Relaxed structures: amorphous Ti74Nb20Si6 oxide

A learned potential made each cell by melting and quenching, and DFT then relaxed it at 0 K.

A cell of the glass, with its volume free (Nb6O67Si2Ti24), relaxed in r2SCAN+rVV10:
99
Lattice="10.4688 0 0 0 10.4688 0 0 0 10.4688" pbc="T T T"
O 9.085 1.167 0.03
O 7.439 6.786 0.018
O 4.594 10.17 0.149
O 7.595 3.706 0.207
Ti 1.023 9.161 0.329
O 9.804 8.327 0.371
Ti 2.486 1.958 0.469
O 4.214 2.896 0.72
O 3.947 6.882 0.716
O 1.064 2.758 1.044
Ti 6.065 2.968 1.009
Nb 6.148 9.852 1.22
O 1.611 5.161 1.292
Nb 8.485 7.499 1.389
O 7.044 1.226 1.632
Ti 9.041 0.888 1.737
Ti 0.071 4.191 1.761
O 6.225 8.018 1.791
O 2.006 8.823 1.838
O 0.191 10.441 1.761
O 5.873 4.806 1.876
O 9.366 5.889 1.878
O 2.705 0.982 2.01
O 8.157 9.519 2.024
Ti 5.122 6.495 2.135
Ti 2.136 6.861 2.074
O 9.328 2.695 2.233
O 5.194 0.104 2.729
O 5.706 2.669 2.901
O 3.638 6.576 3.183
O 0.835 6.813 3.245
Ti 1.318 10.33 3.293
Ti 3.832 1.165 3.499
O 8.631 7.589 3.486
O 0.145 4.326 3.643
Ti 6.473 4.299 3.714
O 8.682 0.82 3.786
Ti 6.705 1.169 3.788
O 8.283 4.636 3.779
O 6.14 6.288 3.855
O 3.346 2.917 3.964
Ti 9.693 6.034 4.042
Ti 8.572 9.357 4.148
O 0.765 1.456 4.244
Ti 9.192 2.918 4.159
O 0.202 9.259 4.294
O 2.903 10.276 4.25
O 7.352 2.674 4.648
O 6.852 9.827 4.599
O 5.175 1.12 5.04
O 5.365 4.349 5.139
Ti 5.138 6.447 5.411
O 4.892 8.268 5.532
Nb 3.645 3.565 5.697
O 8.52 6.083 5.725
O 0.319 6.543 5.691
O 3.458 5.629 5.813
O 9.783 2.936 5.881
O 8.856 9.051 5.977
Ti 5.269 9.948 5.998
Nb 1.031 2.115 6.059
O 1.745 3.995 6.093
Ti 0.706 8.708 6.132
O 2.918 1.804 6.269
O 2.28 7.87 6.379
Ti 1.891 6.092 6.703
O 1.215 10.389 6.671
O 6.01 6.2 6.979
Nb 9.361 6.456 7.288
O 6.654 10.046 7.307
O 4.546 3.384 7.401
Si 8.121 9.311 7.432
O 4.208 10.293 7.553
O 10.439 8.014 7.69
O 0.967 1.912 7.986
O 0.444 5.427 8.007
O 7.914 7.793 8.018
O 9.118 10.347 8.144
Ti 2.362 0.36 8.202
O 8.974 2.806 8.534
O 8.208 5.277 8.512
O 2.762 6.227 8.463
Nb 6.367 6.411 8.827
Ti 9.888 1.284 8.929
O 5.135 7.819 8.991
Ti 5.454 0.318 9.062
Ti 4.327 3.387 9.138
O 3.372 1.565 9.163
O 2.421 9.142 9.222
O 5.835 2.06 9.52
O 2.524 3.926 9.546
Si 8.671 4.042 9.52
O 5.398 4.95 9.461
Ti 3.36 7.576 9.545
Ti 1.38 5.315 9.743
O 1.149 0.491 9.91
O 6.91 10.022 9.931
O 10.079 4.526 10.25
O 1.555 7.175 10.463

A cell of the glass, with its volume free (Nb6O65Si2Ti23), relaxed in r2SCAN+rVV10:
96
Lattice="10.509 0 0 0 10.509 0 0 0 10.509" pbc="T T T"
O 10.426 8.839 0.045
O 4.03 1.3 0.239
O 3.261 6.914 0.192
Ti 1.316 7.513 0.268
Ti 8.559 1.361 0.408
O 8.687 6.597 0.469
O 4.905 3.915 0.594
Ti 9.438 4.884 0.871
Nb 2.43 0.339 1.111
O 8.64 3.094 1.114
Ti 3.23 3.327 1.128
O 5.763 6.779 1.24
O 0.569 6.275 1.338
O 2.179 8.85 1.297
O 6.254 0.309 1.398
O 7.638 8.651 1.445
O 1.864 2.077 1.56
O 9.121 0.46 1.871
O 7.677 5.075 2.004
Ti 4.209 6.356 1.956
Ti 7.367 6.969 2.111
O 3.014 4.78 2.321
O 3.762 10.401 2.533
O 10.185 4.443 2.667
O 1.189 10.406 2.772
Ti 5.346 0.904 2.875
O 4.209 2.531 2.906
Nb 8.039 3.526 3.084
O 6.691 2.329 3.204
Ti 0.155 6.329 3.239
O 9.068 7.19 3.209
O 3.964 7.674 3.181
Ti 10.096 0.433 3.424
O 5.181 5.409 3.448
Ti 2.526 8.983 3.384
O 9.476 2.285 3.554
O 1.328 7.591 3.588
O 6.722 7.537 3.945
Nb 3.934 3.978 4.095
O 5.623 0 4.395
Ti 0.375 3.367 4.357
O 9.33 9.662 4.442
O 8.178 4.644 4.613
O 2.236 3.393 4.669
O 0.614 5.266 4.75
Ti 8.38 8.17 4.809
O 0.61 1.348 4.992
Nb 5.205 6.859 5.048
O 2.428 9.47 5.085
O 3.479 5.841 5.2
O 5.117 3.604 5.508
O 9.266 7.014 5.796
O 4.705 8.404 5.915
O 9.905 3.242 5.953
Ti 1.853 5.856 6.156
Ti 8.843 4.846 6.338
O 7.32 9.154 6.259
Nb 5.525 10.297 6.31
O 6.304 1.534 6.353
O 6.252 6.224 6.428
O 1.354 7.539 6.615
Ti 0.075 1.526 6.709
Si 6.039 3.071 6.754
Ti 2.42 9.357 6.938
O 3.834 0.122 6.963
O 7.466 3.818 6.998
O 0.196 5.21 7.143
O 9.098 0.702 7.432
O 1.04 10.449 7.448
O 2.591 5.114 7.645
Ti 10.222 7.086 7.685
O 1.051 2.64 7.883
O 8.609 6.079 7.864
Ti 7.949 9.78 7.926
O 5.187 3.241 8.131
O 9.668 8.773 8.135
Ti 6.748 6.416 8.348
O 6.192 10.329 8.286
O 2.911 8.467 8.53
Nb 1.234 4.273 8.719
O 5.031 6.9 8.748
O 7.386 8.045 8.994
O 0.771 6.697 9.172
Ti 0.04 10.344 9.248
O 6.938 5.029 9.527
Si 4.03 7.859 9.544
Ti 6.003 3.53 9.742
O 10.133 4.394 9.824
O 8.393 10.213 9.804
O 1.719 0.056 9.911
O 10.08 1.463 9.947
O 6.824 1.881 9.997
Ti 5.517 0.305 10.242
O 2.354 3.969 10.183
O 4.735 9.159 10.253
Ti 8.554 8.372 10.47

A cell of the glass, with its volume free (Nb6O65Si2Ti23), relaxed in r2SCAN+rVV10:
96
Lattice="10.4705 0 0 0 10.4705 0 0 0 10.4705" pbc="T T T"
O 9.075 0.908 0.12
Nb 5.081 10.239 0.166
O 6.382 1.312 0.269
Ti 9.046 6.793 0.336
O 9.543 8.667 0.361
O 9.524 4.884 0.633
Ti 1.004 5.01 0.914
O 4.446 3.237 1.036
O 7.226 3.574 1.109
O 5.518 5.938 1.114
O 2.722 5.655 1.172
O 0.393 6.798 1.387
O 4.792 8.488 1.408
Ti 7.863 1.654 1.469
O 4.256 0.573 1.627
O 0.823 10.469 1.642
O 1.237 3.395 1.749
Ti 0.325 8.582 1.84
Ti 4.155 5.017 1.917
O 8.076 6.491 1.914
Nb 8.252 4.623 2.169
O 9.115 2.704 2.387
O 8.068 0.192 2.575
Ti 4.499 2.135 2.69
O 2.174 8.668 2.705
O 6.325 2.072 2.887
Ti 4.047 8.232 3.043
Ti 0.379 2.853 3.214
O 2.636 1.69 3.268
O 10.008 4.779 3.293
O 9.851 8.845 3.32
Ti 1.931 0.033 3.367
O 3.981 3.829 3.388
O 3.897 6.341 3.38
O 0.15 1.001 3.786
O 6.009 7.644 3.909
O 3.96 9.856 3.945
O 7.088 4.613 3.961
Nb 8.981 10.411 4.208
Ti 6.679 2.702 4.688
O 1.312 3.287 4.733
O 1.495 5.958 4.705
O 8.139 1.749 4.786
O 4.76 1.916 4.807
Ti 10.188 5.536 4.972
Nb 6.66 6.406 4.981
Ti 3.206 5.943 5.095
O 8.647 6.638 5.233
O 2.092 0.269 5.289
Nb 2.966 2.492 5.308
O 7.553 9.787 5.3
O 3.448 7.791 5.353
O 9.444 4.058 5.74
Ti 3.589 9.506 5.804
O 10.121 9.602 5.811
O 3.444 4.148 5.997
O 5.173 5.781 5.97
O 6.512 3.211 6.467
O 10.431 1.642 6.59
O 6.876 7.569 6.645
O 0.041 6.519 6.748
O 5.114 9.785 6.698
Ti 0.692 0.004 6.858
Si 9.995 3.126 6.936
Ti 6.901 9.469 6.922
O 2.601 1.923 7.121
O 2.799 6.076 7.337
O 2.326 9.388 7.322
O 7.636 5.297 7.447
Nb 8.679 6.876 7.416
O 0.822 3.953 7.496
Si 7.367 3.716 7.738
Ti 4.367 5.232 7.685
O 8.797 3.024 8.027
O 8.512 8.647 8.06
O 7.364 0.31 8.197
Ti 1.072 5.992 8.3
Ti 2.146 3.043 8.534
O 10.43 10.285 8.678
O 3.854 3.721 8.782
O 5.029 6.257 8.93
O 6.422 3.609 9.021
O 9.756 6.343 8.99
Ti 2.759 8.721 8.978
O 1.677 7.338 9.335
O 4.382 1.076 9.382
O 4.567 8.7 9.397
Ti 8.353 9.988 9.483
O 1.455 4.692 9.635
O 1.391 2.009 9.778
O 7.457 6.867 9.805
Ti 5.202 2.634 9.926
O 2.231 9.924 10.123
Ti 0.617 0.486 10.283
Ti 5.773 7.248 10.35
O 6.818 9.286 10.429

A cell of the glass, with its volume free (Nb6O65Si2Ti23), relaxed in r2SCAN+rVV10:
96
Lattice="10.4404 0 0 0 10.4404 0 0 0 10.4404" pbc="T T T"
O 6.88 2.635 0.007
O 9.775 9.347 0.146
O 7.332 0.13 0.259
Ti 6.277 9.165 0.443
Si 0.277 0.151 0.562
O 9.782 1.518 0.618
O 9.207 6.566 0.599
O 3.136 5.938 0.719
O 5.158 7.376 0.755
Ti 6.994 6.324 0.877
Ti 8.002 1.57 1.148
O 2.851 3.223 1.239
O 0.844 4.787 1.596
Si 2.472 4.752 1.61
O 7.397 8.097 1.835
O 5.628 5.194 1.933
O 1.017 10.253 1.929
O 7.957 5.356 2.238
Nb 9.848 5.813 2.238
O 5.588 9.81 2.167
Ti 4.101 6.936 2.321
O 3.098 8.295 2.458
O 3.222 0.731 2.586
O 5.594 2.321 2.625
O 8.04 2.919 2.621
O 8.059 0.429 2.741
O 10.417 7.474 2.749
O 3.065 5.326 3.024
Nb 6.56 4.1 3.151
Nb 4.87 0.78 3.309
Ti 2.015 9.922 3.443
Nb 6.816 8.689 3.535
O 5.44 7.503 3.668
Ti 8.228 1.548 4.174
O 9.811 5.257 4.16
O 10.358 9.872 4.241
O 9.919 2.332 4.429
O 4.954 4 4.445
Ti 10.346 8.124 4.479
O 1.75 8.256 4.529
O 1.718 3.729 4.597
O 7.076 5.293 4.586
O 8.251 7.863 4.553
O 6.317 10.27 4.583
O 3.85 9.678 4.701
O 1.858 0.778 4.807
Ti 3.284 4.619 4.874
O 7.016 2.691 5.018
O 4.628 1.561 5.201
Ti 0.089 3.881 5.358
O 3.516 6.311 5.379
Ti 0.301 0.842 5.612
Ti 8.319 6.103 5.565
Ti 3.341 8.062 5.625
O 8.708 0.537 5.693
Ti 5.55 3.035 6.112
O 10.167 7.12 6.09
O 8.984 4.555 6.441
Nb 4.948 10.426 6.405
O 3.803 3.874 6.625
O 4.976 8.425 6.566
O 0.223 2.431 6.801
O 1.233 4.892 6.835
O 2.173 8.028 7.045
O 7.38 6.409 7.139
O 6.735 9.916 7.149
O 0.308 10.272 7.217
Ti 8.599 10.229 7.379
O 3.299 10.381 7.385
O 5.43 1.615 7.478
Ti 0.741 6.652 7.6
O 6.542 3.728 7.685
Ti 2.619 4.328 8.007
O 8.503 8.541 8.042
Ti 6.387 8.134 8.082
Nb 8.062 4.821 8.254
Ti 1.936 9.473 8.309
O 9.648 6.136 8.549
O 5.098 6.753 8.532
O 8.796 1.09 8.553
Ti 10.326 2.128 8.583
O 2.444 5.981 8.707
O 0.592 8.098 8.831
O 9.341 3.562 8.938
O 1.666 3.012 8.961
Ti 5.607 2.483 9.208
O 5.477 9.231 9.242
O 4.055 3.569 9.279
Ti 9.34 7.854 9.638
O 2.946 8.666 9.592
Ti 3.81 7.078 9.685
O 1.329 0.601 9.756
O 7.187 5.24 9.873
O 7.3 7.757 9.89
O 4.445 1.275 10.052
Ti 2.938 2.225 10.178

A cell of the glass, with its volume free (Nb8O70SiTi24), relaxed in r2SCAN+rVV10:
103
Lattice="10.896 0 0 0 10.896 0 0 0 10.896" pbc="T T T"
O 8.733 0.393 0.154
Ti 9.195 4.067 0.318
O 8.047 5.49 0.289
O 3.81 6.905 0.298
Ti 4.944 0.261 0.617
Ti 0.981 4.615 0.643
O 4.108 9.603 0.677
O 1.357 2.746 0.862
O 1.437 0.2 0.985
Ti 5.122 8.104 1.048
O 6.603 1.472 1.141
O 6.051 3.972 1.31
Ti 4.193 5.35 1.332
O 1.104 7.4 1.335
Nb 0.59 9.172 1.381
Si 7.042 5.282 1.525
O 5.889 6.385 1.571
O 8.829 2.829 1.67
O 10.424 4.908 1.732
Ti 8.53 1.103 1.806
O 2.386 5.169 1.991
O 6.197 9.113 2.311
O 4.913 0.59 2.533
Ti 1.213 1.546 2.46
O 3.36 2.61 2.53
Nb 5.278 2.594 2.507
O 10.334 0.858 2.68
O 2.116 9.084 2.749
O 10.25 9.085 2.739
O 3.99 7.159 2.842
O 7.854 5.203 2.892
Ti 2.124 7.135 2.953
O 4.602 4.581 3.198
O 7.874 0.189 3.383
Ti 9.571 5.44 3.494
O 0.25 6.598 3.621
Ti 6.028 10.298 3.561
O 2.074 0.608 3.71
O 1.05 3.02 3.717
Ti 2.677 3.874 3.791
O 5.95 2.46 4.152
O 6.28 7.164 4.345
Ti 9.685 10.839 4.315
O 2.696 5.715 4.41
Ti 4.785 6.142 4.408
O 4.254 9.868 4.419
Ti 2.366 9.901 4.499
O 9.76 4.165 4.63
O 8.925 6.927 4.648
O 1.917 7.952 4.835
Nb 10.607 8.033 4.852
O 0.387 9.921 4.919
O 8.995 9.259 5.227
O 9.867 1.388 5.292
O 6.462 9.667 5.343
O 3.431 3.231 5.36
Ti 7.471 8.033 5.375
Ti 10.809 2.971 5.675
O 5.691 4.788 5.676
Ti 5.317 2.806 6.016
O 1.207 4.516 6.016
O 4.194 6.718 6.072
Nb 2.01 6.349 6.221
Ti 4.704 10.172 6.295
O 4.902 1.039 6.363
O 0.179 7.067 6.386
O 7.062 2.591 6.532
O 2.795 10.037 6.459
O 1.294 2.14 6.634
O 6.972 7.368 7.03
Ti 2.442 3.438 7.104
O 9.787 3.414 7.219
Nb 5.815 5.883 7.303
O 4.41 3.482 7.643
O 2.387 7.7 7.593
O 2.527 5.327 7.816
O 5.206 9.353 7.846
Nb 8.157 3.082 7.936
O 7.135 4.767 8.047
O 0.141 9.777 8.081
Ti 1.915 9.508 8.161
O 8.261 1.101 8.472
O 4.758 6.392 8.732
O 8.286 9.381 8.814
O 2.402 2.79 9.029
O 2.48 0.086 9.111
Ti 6.526 9.166 9.096
Ti 9.78 10.347 9.319
O 5.959 2.376 9.351
Nb 2.874 6.775 9.36
Ti 4.28 3.004 9.536
O 10.857 1.116 9.593
O 2.255 8.515 9.776
O 8.252 3.081 9.934
Ti 7.351 1.347 10.041
O 6.138 10.72 10.073
Nb 1.634 1.35 10.198
O 10.664 4.145 10.222
O 1.632 5.783 10.235
O 6.196 8.09 10.49
O 4.026 4.385 10.676
O 10.464 9.37 10.684
O 3.888 1.582 10.851

A cell of the glass, with its volume free (Nb6O67Si2Ti24), relaxed in r2SCAN+rVV10:
99
Lattice="10.5089 0 0 0 10.5089 0 0 0 10.5089" pbc="T T T"
Ti 0.842 1.838 0.037
O 2.923 4.957 0.029
Ti 1.142 4.702 0.06
Ti 0.698 9.29 0.128
O 7.134 4.221 0.205
Ti 6.66 6.005 0.167
O 3.734 7.369 0.194
O 9.673 4.942 0.339
Ti 7.976 8.76 0.365
O 8.231 6.869 0.584
O 7.913 0.265 0.693
O 4.847 10.302 0.892
O 9.82 8.438 0.998
O 2.522 1.45 1.063
O 1.093 6.452 1.143
Ti 5.155 8.582 1.094
O 0.192 0.489 1.366
O 0.952 3.369 1.356
Ti 4.281 1.487 1.456
O 1.934 9.118 1.481
Ti 9.745 6.47 1.602
O 5.841 6.206 1.712
O 6.863 8.74 1.921
Nb 2.689 7.081 2.212
O 9.206 2.551 2.347
Ti 8.397 0.912 2.37
O 4.792 2.836 2.608
O 4.183 8.17 2.598
Nb 1.723 0.243 2.693
O 3.551 5.61 2.81
O 10.169 5.179 2.956
Ti 0.053 3.313 3.103
O 3.587 0.391 3.18
O 6.92 1.536 3.158
O 8.685 7.011 3.207
O 8.799 9.861 3.15
O 7.006 4.578 3.498
Ti 5.388 5.806 3.532
O 1.17 1.912 3.738
O 1.826 7.471 3.863
Nb 7.61 8.6 3.93
Nb 5.926 2.889 4.169
Ti 8.592 5.29 4.204
O 1.057 9.932 4.173
O 6.228 7.141 4.294
O 6.152 9.805 4.329
O 9.518 3.727 4.756
Ti 4.562 10.379 4.85
O 4.997 4.488 4.937
O 9.391 1.087 5.045
O 4.564 1.887 5.12
O 3.739 8.84 5.154
Si 2.612 7.699 5.289
Ti 0.634 0.798 5.484
O 3.415 6.314 5.507
O 8.512 8.849 5.542
O 7.196 2.73 5.662
O 8.272 5.932 5.832
Ti 8.901 2.464 6.172
O 2.501 0.526 6.254
O 0.474 2.361 6.513
O 0.758 5.536 6.472
O 1.744 8.102 6.587
O 5.134 0.226 6.718
Ti 4.194 5.202 6.674
O 2.696 3.612 6.793
Nb 3.746 1.991 7.015
O 5.762 6.028 7.029
O 0.237 10.071 6.968
Ti 9.072 9.388 7.227
Ti 7.441 6.657 7.277
Ti 0.844 4.015 7.44
O 8.516 0.804 7.458
O 6.934 8.494 7.481
O 9.517 7.568 7.614
O 4.967 3.37 7.72
O 9.404 3.732 7.725
Ti 0.721 6.95 7.723
Ti 5.518 9.565 8.048
Ti 2.163 9.955 7.975
O 3.218 6.108 8.145
O 3.734 9.097 8.295
O 3.224 1.111 8.506
O 7.313 2.741 8.824
O 7.818 5.667 8.786
O 0.654 5.498 8.893
O 6.28 0.281 9.132
O 1.232 8.37 9.116
Nb 8.053 0.973 9.306
O 1.242 3.16 9.31
O 8.834 9.575 9.256
Ti 5.73 3.516 9.438
Ti 8.705 4.096 9.446
O 1.122 0.283 9.484
O 5.202 5.411 9.577
Si 3.706 6.086 9.686
O 9.444 2.182 10.04
O 6.341 8.07 10.081
O 4.895 2.409 10.457
